Relaxed structures: Cm AlGa3N4(010) [wurtzite (11-20)] on Pnma TaVO5(100)

2 cells of AlGa3N4(010) on 3 of TaVO5(100), with [001] along [010]; the film is strained by +1.5% and +1.2% in the plane and −0.6% along its normal. The learned potential PET-MAD placed the film on the substrate, for up to three pairs of terminations. DFT then relaxed up to 6 Å on each side of the interface, with the rest of the substrate held and the rest of the film rigid, and the same atoms of each slab alone.

The strained slab of Cm AlGa3N4(010) [wurtzite (11-20)] alone (24 Al, 72 Ga and 96 N atoms), relaxed in r2SCAN+rVV10:
192
Lattice="5.5396 0 0 0 20.8535 0 0 0 30.72" pbc="T T F"
N 2.541 4.739 6.706
N 2.568 10.024 6.75
N 2.541 15.166 6.706
N 4.35 2.146 6.762
N 4.383 7.347 6.811
N 4.35 12.573 6.762
N 4.383 17.774 6.811
N 2.568 20.45 6.75
Ga 4.211 3.963 6.94
Ga 4.192 9.167 6.939
Ga 4.211 14.39 6.94
Ga 4.192 19.593 6.939
Al 2.743 1.362 6.975
Ga 2.72 6.551 6.952
Al 2.743 11.789 6.975
Ga 2.72 16.978 6.952
Ga 1.601 4.068 8.239
Ga 1.612 9.297 8.24
Ga 1.601 14.494 8.239
Ga 1.612 19.724 8.24
Ga 5.342 1.471 8.252
N 1.652 2.094 8.306
N 5.332 4.774 8.279
Al 5.332 6.694 8.268
N 1.574 7.33 8.288
N 5.332 9.943 8.281
Ga 5.342 11.898 8.252
N 1.652 12.52 8.306
N 5.332 15.201 8.279
Al 5.332 17.12 8.268
N 1.574 17.756 8.288
N 5.332 20.37 8.281
Al 2.558 1.47 9.892
N 4.361 2.106 9.871
Ga 4.393 4.076 9.882
N 2.548 4.715 9.857
Ga 2.559 6.68 9.885
N 4.432 7.292 9.879
Ga 4.388 9.274 9.88
N 2.558 9.974 9.864
Al 2.558 11.897 9.892
N 4.361 12.532 9.871
Ga 4.393 14.503 9.882
N 2.548 15.142 9.857
Ga 2.559 17.106 9.885
N 4.432 17.719 9.879
Ga 4.388 19.701 9.88
N 2.558 20.401 9.864
Ga 5.323 1.468 11.434
N 1.652 2.084 11.443
Ga 1.624 4.063 11.43
N 5.337 4.766 11.434
Al 5.326 6.685 11.436
N 1.583 7.325 11.436
Ga 1.632 9.295 11.428
N 5.333 9.934 11.435
Ga 5.323 11.894 11.434
N 1.652 12.51 11.442
Ga 1.624 14.489 11.43
N 5.337 15.192 11.434
Al 5.326 17.112 11.436
N 1.583 17.752 11.436
Ga 1.632 19.722 11.428
N 5.333 20.36 11.435
Al 2.553 1.469 13.002
N 4.35 2.108 13.002
Ga 4.4 4.08 13.002
N 2.56 4.721 13.002
Ga 2.554 6.688 13.002
N 4.431 7.295 13.002
Ga 4.397 9.275 13.002
N 2.567 9.974 13.002
Al 2.553 11.896 13.002
N 4.35 12.534 13.002
Ga 4.4 14.507 13.002
N 2.56 15.148 13.002
Ga 2.554 17.115 13.002
N 4.431 17.721 13.002
Ga 4.397 19.702 13.002
N 2.567 20.401 13.002
Ga 5.324 1.475 14.573
N 1.661 2.081 14.573
Ga 1.627 4.062 14.573
N 5.336 4.761 14.573
Al 5.323 6.683 14.572
N 1.58 7.321 14.573
Ga 1.63 9.294 14.573
N 5.33 9.935 14.573
Ga 5.324 11.902 14.573
N 1.661 12.508 14.573
Ga 1.627 14.489 14.573
N 5.336 15.188 14.573
Al 5.323 17.109 14.572
N 1.58 17.748 14.573
Ga 1.63 19.72 14.573
N 5.33 20.361 14.573
Al 2.553 1.469 16.143
N 4.35 2.108 16.143
Ga 4.4 4.08 16.144
N 2.56 4.721 16.143
Ga 2.554 6.688 16.143
N 4.431 7.295 16.143
Ga 4.397 9.275 16.143
N 2.567 9.974 16.143
Al 2.553 11.896 16.143
N 4.35 12.534 16.143
Ga 4.4 14.507 16.144
N 2.56 15.148 16.143
Ga 2.554 17.115 16.143
N 4.431 17.721 16.143
Ga 4.397 19.702 16.143
N 2.567 20.401 16.143
Ga 5.324 1.475 17.714
N 1.661 2.081 17.714
Ga 1.627 4.062 17.714
N 5.336 4.761 17.714
Al 5.323 6.683 17.714
N 1.58 7.321 17.714
Ga 1.63 9.294 17.714
N 5.33 9.935 17.714
Ga 5.324 11.902 17.714
N 1.661 12.508 17.714
Ga 1.627 14.489 17.714
N 5.336 15.188 17.714
Al 5.323 17.109 17.714
N 1.58 17.748 17.714
Ga 1.63 19.72 17.714
N 5.33 20.361 17.714
Al 2.553 1.469 19.284
N 4.35 2.108 19.285
Ga 4.4 4.08 19.285
N 2.56 4.721 19.284
Ga 2.554 6.688 19.284
N 4.431 7.295 19.284
Ga 4.397 9.275 19.285
N 2.567 9.974 19.285
Al 2.553 11.896 19.284
N 4.35 12.534 19.285
Ga 4.4 14.507 19.285
N 2.56 15.148 19.284
Ga 2.554 17.115 19.284
N 4.431 17.721 19.284
Ga 4.397 19.702 19.285
N 2.567 20.401 19.285
Ga 5.329 1.467 20.827
N 1.664 2.077 20.845
Ga 1.618 4.062 20.833
Al 5.33 6.681 20.828
Ga 1.624 9.287 20.831
Ga 5.329 11.894 20.827
N 1.664 12.504 20.845
Ga 1.618 14.488 20.833
Al 5.33 17.108 20.828
Ga 1.624 19.714 20.831
N 5.325 4.76 20.858
N 1.592 7.317 20.853
N 5.317 9.928 20.865
N 5.325 15.186 20.858
N 1.592 17.744 20.853
N 5.317 20.355 20.865
Al 2.568 1.481 22.445
N 4.348 2.112 22.429
N 2.561 4.728 22.436
N 4.424 7.306 22.416
N 2.559 9.989 22.439
Al 2.568 11.908 22.445
N 4.348 12.538 22.429
N 2.561 15.155 22.436
N 4.424 17.733 22.416
N 2.559 20.416 22.439
Ga 4.38 4.082 22.477
Ga 2.574 6.686 22.467
Ga 4.369 9.28 22.478
Ga 4.38 14.509 22.477
Ga 2.574 17.113 22.467
Ga 4.369 19.706 22.478
Al 5.514 6.575 23.738
Al 5.514 17.001 23.738
Ga 5.504 1.341 23.756
Ga 1.419 3.956 23.771
Ga 1.438 9.175 23.769
Ga 5.504 11.767 23.756
Ga 1.419 14.383 23.771
Ga 1.438 19.602 23.769
N 1.627 2.138 23.909
N 1.627 12.565 23.909
N 5.335 4.811 23.969
N 1.582 7.362 23.959
N 5.31 9.958 24.011
N 5.335 15.238 23.969
N 1.582 17.789 23.959
N 5.31 20.385 24.011
